Relaxed surfaces of Ti4Ni5Sb5 (I-4)

Miller indices refer to the conventional cell with roughly a = 9.3 Å, c = 5.9 Å. A slab's termination, or an adsorbate's site, needn't be the most stable one. Unless it was free, the lattice is the bulk crystal's, which may come from another functional.

A (110) slab (20 Ni, 20 Sb and 16 Ti atoms), relaxed in r2SCAN with the first 18 atoms held:
56
Lattice="7.1733 0 0 2.3423 10.7368 0 0 0 27.7832" pbc="T T F"
Ni 5.938 4.391 11.837
Ni 3.523 9.759 11.837
Ti 2.381 1.053 12.58
Sb 1.072 3.679 12.613
Ti 7.138 6.421 12.58
Sb 5.829 9.048 12.613
Ni 4.735 0.411 13.216
Ni 2.319 5.78 13.216
Sb 0 0 13.892
Sb 4.758 5.368 13.892
Ni 1.31 2.098 14.567
Ni 6.067 7.466 14.567
Sb 3.709 1.638 15.17
Ti 2.391 4.285 15.203
Sb 8.467 7.007 15.17
Ti 7.149 9.653 15.203
Ni 4.706 3.837 15.947
Ni 2.291 9.205 15.947
Sb 5.8 2.766 7.445
Ni 7.254 4.712 8.182
Ni 4.975 10.161 8.196
Sb 2.547 4.294 8.52
Sb 7.356 9.564 8.488
Ti 3.685 1.604 8.739
Ti 8.425 6.949 8.818
Ni 5.911 1.086 9.444
Ni 3.47 6.514 9.478
Sb 1.149 0.552 9.809
Sb 5.886 5.951 9.816
Ti 7.171 3.243 9.926
Ti 4.765 8.624 9.966
Ni 2.395 2.678 10.646
Ni 7.167 8.034 10.659
Ti 3.543 4.823 11.283
Ti 8.298 10.199 11.272
Sb 4.806 2.182 11.422
Sb 2.402 7.563 11.441
Sb 7.106 3.217 16.353
Sb 4.682 8.589 16.35
Ti 1.218 0.554 16.506
Ti 5.966 5.916 16.505
Ni 8.331 5.349 17.123
Ni 5.93 10.706 17.135
Ti 2.317 7.514 17.811
Ti 4.742 2.16 17.868
Sb 3.56 4.896 17.986
Sb 8.348 10.256 17.953
Ni 7.2 1.67 18.33
Ni 4.753 7.078 18.305
Ti 1.121 3.673 19.036
Ti 5.884 9.031 18.986
Sb 2.314 0.888 19.276
Sb 7.019 6.258 19.277
Ni 3.602 3.037 19.64
Ni 8.162 8.42 19.553
Sb 6.033 2.831 20.347

A (110) slab (10 Ni, 10 Sb and 8 Ti atoms), relaxed in r2SCAN with the first 11 atoms held:
28
Lattice="5.8868 0 0 2.9434 6.5416 0 0 0 27.108" pbc="T T F"
Ti 2.926 5.23 11.289
Sb 5.859 5.263 11.405
Ni 1.376 0.675 11.837
Sb 2.971 2.487 12.613
Ti 5.904 2.603 12.58
Ni 7.455 4.487 13.216
Sb 0 0 13.892
Ni 4.511 2.055 14.567
Ti 2.96 3.939 15.204
Sb 5.915 4.055 15.17
Ni 4.319 5.866 15.947
Sb 5.76 6.419 7.429
Ni 1.625 1.999 8.146
Sb 3.043 4.053 8.543
Ti 5.932 4.017 8.732
Ni 7.31 5.848 9.451
Sb 5.839 1.295 9.823
Ti 2.92 1.329 9.915
Ni 4.416 3.285 10.655
Sb 2.921 1.249 16.344
Ti 5.887 1.335 16.509
Ni 1.503 3.255 17.132
Ti 5.864 5.196 17.808
Sb 2.882 5.282 17.988
Ni 4.325 0.703 18.309
Ti 3.016 2.534 18.97
Sb 6.043 2.401 19.319
Ni 4.525 4.34 19.557

A (210) slab (25 Ni, 25 Sb and 20 Ti atoms), relaxed in r2SCAN:
70
Lattice="5.8868 0 0 0 20.6864 0 0 0 23.2016" pbc="T T F"
Sb 2.957 0.008 7.214
Sb 3.029 16.724 7.218
Sb 3.029 4.093 7.346
Sb 3.102 8.107 7.324
Ti 5.86 0.001 7.507
Sb 2.759 12.423 7.502
Ti 0.025 16.714 7.543
Ni 1.421 2.043 7.628
Ti 0.073 4.076 7.619
Ti 0.14 8.143 7.632
Ni 1.642 10.172 7.626
Ni 1.601 14.675 7.573
Ni 1.389 18.674 7.631
Ni 1.504 6.133 7.776
Sb 5.865 10.462 9.432
Sb 5.809 14.422 9.362
Ni 4.306 20.681 9.435
Ti 2.938 2.045 9.505
Ni 4.506 8.344 9.541
Ti 2.943 10.32 9.504
Ti 2.896 14.538 9.459
Ni 4.42 16.599 9.504
Ti 2.925 18.646 9.508
Ni 4.494 4.011 9.565
Sb 5.791 6.159 9.625
Ni 4.281 12.428 9.593
Sb 5.878 1.929 9.659
Sb 5.852 18.738 9.657
Sb 2.887 8.202 11.516
Ni 1.338 14.482 11.45
Sb 2.932 0 11.601
Ni 1.55 2.16 11.615
Ti 0.006 4.128 11.65
Sb 2.948 4.222 11.557
Ti 5.844 8.279 11.607
Ni 1.417 10.343 11.601
Ti 5.844 12.407 11.594
Sb 2.948 16.464 11.645
Ti 0.006 16.558 11.552
Ni 1.55 18.526 11.587
Sb 2.887 12.484 11.686
Ni 1.338 6.204 11.751
Sb 5.852 1.948 13.544
Sb 5.878 18.757 13.543
Ni 4.281 8.258 13.609
Sb 5.791 14.527 13.577
Ni 4.494 16.675 13.637
Ti 2.925 2.041 13.693
Ni 4.42 4.087 13.698
Ti 2.896 6.148 13.743
Ti 2.943 10.367 13.698
Ni 4.506 12.342 13.66
Ti 2.938 18.641 13.697
Ni 4.306 0.006 13.767
Sb 5.809 6.264 13.839
Sb 5.865 10.224 13.769
Ni 1.504 14.553 15.426
Ni 1.389 2.013 15.57
Ni 1.601 6.012 15.629
Ni 1.642 10.515 15.575
Ti 0.14 12.544 15.57
Ti 0.073 16.61 15.582
Ni 1.421 18.643 15.574
Ti 5.86 -0.001 15.695
Ti 0.025 3.973 15.659
Sb 2.759 8.264 15.7
Sb 3.102 12.579 15.877
Sb 3.029 16.593 15.856
Sb 3.029 3.962 15.984
Sb 2.957 20.679 15.988

A (132) slab (25 Ni, 25 Sb and 20 Ti atoms), relaxed in r2SCAN with the first 14 atoms held:
70
Lattice="7.1733 0 0 -2.3423 16.9248 0 0 0 23.23" pbc="T T F"
Ni 1.156 4.263 11.5
Sb 3.654 15.319 11.508
Ti 3.588 0.021 11.638
Sb 1.208 1.703 11.62
Ti 6.014 3.404 11.625
Ti 1.212 6.782 11.6
Ni 3.596 7.494 11.604
Ni -1.033 11.059 11.645
Sb 1.367 11.817 11.617
Ti -1.153 13.529 11.615
Ni 1.244 14.396 11.62
Ni 5.943 0.92 11.73
Sb 3.57 4.979 11.692
Sb 5.903 8.546 11.661
Sb 1.234 11.823 7.245
Sb 1.3 1.484 7.258
Sb 3.652 15.131 7.287
Sb 3.788 4.924 7.355
Sb -1.129 8.535 7.35
Ti 6.121 3.206 7.618
Ni 1.356 3.992 7.594
Ti 3.641 10.171 7.586
Ti -1.195 13.492 7.568
Ni 1.178 14.38 7.64
Ti 1.331 16.849 7.584
Ni 6.025 0.765 7.657
Ni 3.778 7.528 7.655
Ni -1.227 11.075 7.663
Sb 0.08 5.179 9.405
Ni 2.363 11.021 9.437
Ti 2.403 3.35 9.482
Ti 4.792 6.768 9.51
Sb 2.384 8.448 9.526
Ti 0.036 10.181 9.531
Ti 2.396 13.531 9.499
Ni 4.797 14.257 9.537
Ni 2.503 0.868 9.553
Sb 4.87 1.637 9.596
Ni 4.872 4.184 9.586
Ni -0.047 7.689 9.612
Sb -0.083 15.293 9.571
Sb 4.734 11.768 9.7
Sb 0.137 5.077 13.641
Sb 2.47 8.547 13.558
Ni 4.751 14.452 13.622
Ti 7.155 0.042 13.718
Ni 2.391 0.743 13.679
Sb 4.655 1.834 13.706
Ni 4.947 4.306 13.708
Ti 4.842 6.768 13.697
Ni 0.078 7.62 13.674
Sb 4.862 11.893 13.734
Ti 0.054 10.181 13.769
Ni 2.447 11.043 13.776
Ti 2.459 13.559 13.752
Sb -0.017 15.145 13.77
Ti 3.617 0.022 15.631
Ni 5.959 0.952 15.602
Ni 1.316 4.248 15.571
Ni 3.617 7.632 15.569
Ni -1.045 10.809 15.621
Ni 1.432 14.347 15.618
Ti 6.11 3.429 15.673
Ti 1.36 6.744 15.657
Ti 3.673 10.075 15.654
Sb 1.275 1.683 15.911
Sb 3.737 5.062 15.946
Sb 1.359 11.771 15.948
Sb 3.701 15.329 15.895
Sb -1.074 8.304 15.987

A (101) slab (15 Ni, 15 Sb and 12 Ti atoms), relaxed in r2SCAN with the first 16 atoms held:
42
Lattice="7.1733 0 0 1.2078 7.0709 0 0 0 28.878" pbc="T T F"
Ni 2.517 0.847 11.595
Sb 3.487 5.51 12.317
Ni 1.18 4.522 12.68
Ti 5.97 3.842 12.893
Sb 1.154 2.092 13.334
Ni 5.914 1.464 13.728
Ti 3.599 0.606 13.86
Sb 7.173 6.052 14.365
Ni 4.735 5.271 14.489
Ti 2.381 4.439 14.84
Sb 4.788 2.922 15.442
Ni 2.379 2.007 15.606
Ti 7.155 1.179 15.865
Sb 3.709 6.613 16.366
Ni 1.31 5.88 16.561
Sb 1.072 3.472 17.283
Sb 4.932 0.319 7.315
Ni 3.718 6.577 7.847
Ti 1.212 5.833 8.07
Sb 3.586 4.082 8.238
Ti 5.933 2.605 8.835
Ni 1.136 3.513 8.818
Sb 1.197 1.05 9.35
Ni 5.978 0.211 9.611
Ti 4.787 6.467 9.809
Sb 7.169 4.924 10.482
Ni 4.77 4.036 10.665
Ti 2.417 3.216 10.878
Sb 4.905 1.58 11.396
Ni 5.939 2.494 17.613
Ti 3.527 1.792 17.9
Sb 5.91 0.093 18.261
Ni 4.723 6.493 18.67
Ti 2.383 5.64 18.876
Sb 4.731 3.995 19.318
Ni 2.318 3.2 19.484
Ti 7.208 2.408 19.801
Ni 7.129 0 20.415
Sb 2.424 0.803 20.543
Ti 6.055 6.209 20.707
Ni 6.135 3.825 21.332
Sb 1.301 4.673 21.457

A (121) slab (20 Ni, 20 Sb and 16 Ti atoms), relaxed in r2SCAN with the first 19 atoms held:
56
Lattice="7.1733 0 0 -3.55 10.3748 0 0 0 27.9901" pbc="T T F"
Sb 0.03 5.027 11.623
Ni 4.794 4.146 11.916
Ti 2.397 3.295 12.086
Sb 4.917 1.618 12.43
Ni 2.517 0.881 12.608
Sb -1.271 8.796 13.127
Ni 3.596 7.754 13.281
Ti 1.212 7.056 13.42
Ni 1.156 4.568 13.826
Sb 3.57 5.308 13.87
Ti -1.159 3.752 14.12
Sb 1.208 2.083 14.455
Ni 5.943 1.338 14.72
Ti 3.588 0.439 14.81
Sb 2.446 9.194 15.008
Ni 0.037 8.312 15.301
Ti -2.361 7.462 15.47
Sb 0.159 5.785 15.815
Ni 4.933 5.048 15.993
Sb 0.099 3.716 7.436
Sb 4.786 0.66 8.092
Ni 4.82 3.201 8.114
Ti 2.414 2.353 8.166
Ni 2.351 0.106 8.697
Sb -1.054 8.029 8.805
Ti 3.647 9.599 8.768
Ti -1.11 5.426 9.067
Ni 3.864 7.121 9.374
Sb 3.428 4.65 9.627
Ni 1.136 3.594 9.872
Ti 5.939 2.767 10.027
Ni 5.914 0.368 10.457
Sb 1.124 1.169 10.564
Ti 0.062 9.972 10.741
Sb 2.378 8.262 11.03
Ni -0.063 7.529 11.279
Ti 4.79 6.658 11.435
Sb 4.684 2.605 16.482
Ni 2.407 1.513 16.626
Ti -0.034 0.819 16.832
Ni 3.561 8.75 17.213
Sb -1.199 9.469 17.297
Ti 1.265 7.917 17.569
Sb 3.684 6.294 17.846
Ni 1.279 5.414 18.031
Ti -1.128 4.587 18.247
Sb 1.205 2.861 18.425
Ni 5.965 2.093 18.589
Ti 3.745 1.242 18.808
Ni 0.294 9.054 19.263
Sb 2.635 9.985 19.359
Ni 4.963 5.614 19.912
Ti 2.535 4.822 19.978
Sb 0.227 6.557 20.043
Ni 2.569 2.505 20.462
Sb 4.95 3.209 20.765

A (310) slab (40 Ni, 40 Sb and 32 Ti atoms), relaxed in r2SCAN:
112
Lattice="5.8868 0 0 0 29.255 0 0 0 26.402" pbc="T T F"
Sb 0.16 22.664 7.376
Sb 3.019 8.183 7.488
Ni 4.506 24.609 7.538
Ti 0.047 8.195 7.819
Ti 3.008 22.726 7.768
Sb 3.058 4.257 7.987
Sb 0.134 18.819 8.002
Ni 1.42 6.25 8.162
Ni 4.4 20.807 8.153
Ti 0.05 4.313 8.311
Ti 3.004 18.882 8.32
Ni 1.595 2.302 8.601
Ni 4.543 16.881 8.633
Sb 2.739 0.047 8.826
Sb 5.721 14.641 8.844
Ni 1.528 27.147 9.242
Ni 4.491 12.483 9.279
Ti 2.914 10.415 9.415
Sb 0.029 10.468 9.388
Ti 0.006 25.043 9.422
Sb 2.937 25.125 9.382
Ni 1.421 23.069 9.633
Ni 4.339 8.466 9.686
Ti 2.968 6.45 10.013
Ti 0.047 21.065 9.997
Sb 0.001 6.58 10.172
Sb 2.968 21.178 10.155
Ni 4.448 4.443 10.269
Ni 1.52 19.046 10.28
Sb 5.814 2.257 10.409
Sb 2.88 16.861 10.441
Ti 2.9 2.391 10.487
Ti 5.85 16.993 10.511
Ni 4.261 0.338 10.915
Ni 1.33 14.942 10.946
Sb 2.885 12.964 11.05
Sb 5.813 27.604 11.025
Ti 5.85 12.878 11.14
Ti 2.898 27.526 11.112
Ni 1.529 10.896 11.446
Ni 4.471 25.529 11.42
Sb 2.929 8.783 11.777
Sb 0.004 23.405 11.751
Ni 1.589 6.636 12.099
Ni 4.55 21.257 12.092
Ti 0.034 4.661 12.302
Ti 2.993 19.282 12.312
Sb 2.975 4.578 12.391
Sb 0.047 19.199 12.399
Ni 1.343 2.613 12.476
Ni 4.298 17.231 12.5
Ti 5.824 0.588 12.9
Ti 2.887 15.205 12.932
Sb 2.875 0.668 12.984
Sb 5.822 15.28 13.011
Ni 4.336 13.157 13.215
Ni 1.393 27.8 13.187
Sb 5.818 11.034 13.418
Sb 2.879 25.677 13.391
Ti 2.881 11.114 13.502
Ti 5.831 25.752 13.47
Ni 4.286 9.089 13.926
Ni 1.354 23.726 13.902
Sb 0.031 7.124 14.011
Sb 2.99 21.758 14.003
Ti 2.977 7.041 14.1
Ti 0.05 21.675 14.09
Ni 4.533 5.066 14.303
Ni 1.607 19.7 14.31
Sb 5.872 2.919 14.625
Sb 2.947 17.552 14.651
Ni 4.472 0.806 14.956
Ni 1.528 15.428 14.982
Ti 5.842 13.431 15.29
Ti 2.907 28.079 15.262
Sb 2.87 13.353 15.377
Sb 5.828 27.993 15.352
Ni 1.318 11.364 15.487
Ni 4.274 26.015 15.456
Ti 5.843 9.311 15.915
Ti 2.907 23.964 15.891
Sb 2.871 9.445 15.993
Sb 5.823 24.096 15.961
Ni 1.504 7.259 16.133
Ni 4.464 21.911 16.122
Sb 2.944 5.122 16.23
Sb 0.025 19.779 16.247
Ti 0.025 5.252 16.389
Ti 2.991 19.892 16.405
Ni 1.396 3.236 16.716
Ni 4.365 17.888 16.769
Sb 2.972 1.234 17.014
Ti 5.857 1.287 16.987
Sb 5.88 15.832 17.02
Ti 2.95 15.914 16.98
Ni 1.548 28.474 17.123
Ni 4.472 13.81 17.16
Sb 5.683 11.655 17.576
Sb 2.777 26.316 17.558
Ni 4.539 9.4 17.801
Ni 1.6 24.076 17.769
Ti 2.994 7.389 18.091
Ti 0.06 22.075 18.082
Ni 4.364 5.452 18.24
Ni 1.456 20.15 18.249
Sb 0.115 7.445 18.415
Sb 3.078 22.138 18.4
Ti 2.99 3.507 18.583
Ti 0.065 18.231 18.634
Sb 0.076 3.519 18.914
Ni 1.562 16.348 18.864
Sb 3.104 18.293 19.026

A (211) slab (20 Ni, 20 Sb and 16 Ti atoms), relaxed in r2SCAN with the first 28 atoms held:
56
Lattice="7.1733 0 0 3.55 10.3748 0 0 0 26.6455" pbc="T T F"
Ti 3.568 6.22 10.735
Ti 3.585 2.094 10.767
Ti 7.169 4.13 10.758
Ti 7.124 8.305 10.765
Ni 4.785 4.138 11.47
Ni 8.344 6.229 11.603
Ni 4.809 8.184 11.625
Ni 4.656 0.029 11.65
Ni 1.231 2.19 11.665
Sb 9.569 8.38 12.34
Sb 2.257 0.006 12.408
Sb 5.966 2.083 12.449
Sb 2.478 4.201 12.521
Sb 5.935 6.122 12.526
Ti 4.776 0.012 14.12
Ti 4.753 8.297 14.143
Ti 1.159 2.097 14.15
Ti 8.343 6.26 14.152
Ni 9.543 8.304 14.855
Ni 2.379 0.021 14.987
Ni 6.017 1.976 15.009
Ni 2.24 4.196 15.035
Ni 5.989 6.357 15.05
Sb 3.603 2.172 15.725
Sb 7.014 4.172 15.793
Sb 3.55 6.25 15.834
Sb 7.236 8.367 15.906
Sb 10.693 10.289 15.911
Ti 2.449 0.008 7.502
Ti 6.021 2.003 7.484
Ti 9.527 8.33 7.523
Ti 2.349 4.062 7.561
Ni 3.601 10.331 8.029
Ni 3.609 2.058 8.217
Ni 7.248 3.937 8.306
Ni 3.371 6.212 8.311
Ni 7.216 8.468 8.321
Sb 4.825 4.231 8.896
Sb 8.162 6.21 8.929
Sb 4.777 8.244 8.984
Sb 4.927 0.042 9.15
Sb 1.188 1.913 9.156
Ti 2.365 0.089 17.588
Ti 5.982 2.129 17.568
Ti 2.37 4.141 17.552
Ti 5.912 6.23 17.587
Ni 3.591 2.088 18.256
Ni 7.167 4.202 18.296
Ni 7.205 0.16 18.386
Ni 3.584 6.131 18.351
Ni 6.969 8.346 18.37
Sb 8.365 6.356 18.965
Sb 4.536 8.329 18.969
Sb 8.351 10.328 19.001
Sb 1.222 2.171 19.323
Sb 4.784 4.128 19.311

A (001) slab (20 Ni, 20 Sb and 16 Ti atoms), relaxed in r2SCAN with the first 23 atoms held:
56
Lattice="9.2512 0 0 0 9.2512 0 0 0 26.3775" pbc="T T F"
Sb 5.48 1.963 11.737
Ti 8.338 2.768 11.748
Ti 0.913 6.483 11.748
Sb 3.771 7.288 11.737
Sb 0 0 11.765
Ti 2.768 0.913 11.782
Sb 1.963 3.771 11.793
Sb 7.288 5.48 11.793
Ti 6.483 8.338 11.782
Ni 7.321 0.976 13.141
Ni 1.931 8.276 13.141
Ni 0 4.626 13.237
Ni 3.65 2.695 13.333
Ni 5.601 6.556 13.333
Sb 2.663 0.855 14.736
Ti 5.538 1.857 14.692
Sb 8.397 2.663 14.681
Ti 1.857 3.713 14.725
Sb 4.626 4.626 14.708
Ti 7.394 5.538 14.725
Sb 0.855 6.589 14.681
Ti 3.713 7.394 14.692
Sb 6.589 8.397 14.736
Ni 0 4.626 7.633
Ni 3.606 2.733 7.654
Ni 5.645 6.518 7.654
Sb 8.308 2.596 8.697
Sb 0.943 6.655 8.697
Sb 2.672 0.783 8.779
Sb 4.626 4.626 8.784
Sb 6.579 8.468 8.779
Ti 5.581 1.82 8.878
Ti 1.794 3.693 8.926
Ti 7.457 5.559 8.926
Ti 3.67 7.431 8.878
Ni 6.562 3.653 10.239
Ni 2.689 5.598 10.239
Ni 4.626 0 10.37
Ni 0.949 1.908 10.381
Ni 8.302 7.343 10.381
Ni 4.626 0 16.112
Ni 6.541 3.666 16.083
Ni 2.71 5.585 16.083
Ni 0.952 1.925 16.227
Ni 8.3 7.326 16.227
Ti 2.805 0.984 17.591
Ti 8.326 2.879 17.567
Ti 0.926 6.372 17.567
Ti 6.447 8.267 17.591
Sb 0 0 17.686
Sb 5.397 1.972 17.699
Sb 3.854 7.279 17.699
Sb 1.902 3.711 17.751
Sb 7.35 5.54 17.751
Ni 7.334 0.985 18.772
Ni 1.917 8.266 18.772

A (130) slab (20 Ni, 20 Sb and 16 Ti atoms), relaxed in r2SCAN with the first 23 atoms held:
56
Lattice="5.8868 0 0 2.9434 14.6275 0 0 0 26.3418" pbc="T T F"
Sb 5.859 8.808 11.609
Sb 2.943 0 11.738
Sb 5.915 2.796 11.707
Ti 2.96 2.915 11.729
Ti 5.87 5.842 11.749
Ti 2.926 8.786 11.727
Ti 5.904 11.713 11.748
Sb 2.971 11.831 11.77
Sb 2.916 5.82 11.868
Ni 4.511 4.315 13.141
Ni 7.262 7.374 13.128
Ni 4.415 10.239 13.201
Ni 1.568 1.536 13.261
Ni 7.262 13.105 13.274
Sb 5.859 0.031 14.534
Sb 2.971 8.647 14.632
Ti 2.926 0.009 14.653
Ti 5.904 2.936 14.673
Sb 2.971 3.055 14.695
Sb 5.887 5.851 14.664
Ti 5.904 8.766 14.654
Ti 2.926 11.693 14.675
Sb 5.859 11.671 14.793
Ni 1.363 1.466 7.562
Ni 4.541 4.5 7.636
Ni 7.29 13.095 7.626
Sb 2.925 2.988 8.609
Sb 5.782 11.48 8.692
Sb 6.035 6.058 8.77
Sb 2.949 8.779 8.792
Ti 5.873 2.96 8.882
Ti 2.963 5.986 8.905
Ti 2.956 11.588 8.873
Ti 5.849 14.591 8.878
Sb 8.791 14.581 8.852
Ni 4.301 1.538 10.213
Ni 4.508 13.084 10.246
Ni 1.492 4.385 10.317
Ni 4.37 7.251 10.382
Ni 7.405 10.312 10.363
Ni 7.424 10.159 16.045
Ni 4.369 13.227 16.023
Ni 4.437 1.469 16.087
Ni 4.489 7.38 16.147
Ni 1.345 4.33 16.193
Ti 2.904 2.909 17.505
Ti 5.849 5.903 17.53
Ti 2.991 8.881 17.516
Ti 2.963 14.497 17.498
Sb 2.826 5.984 17.607
Sb 2.98 11.68 17.616
Sb 6.032 14.432 17.633
Sb 5.87 8.856 17.689
Sb 5.846 2.877 17.806
Ni 1.587 1.367 18.762
Ni 4.254 4.409 18.784
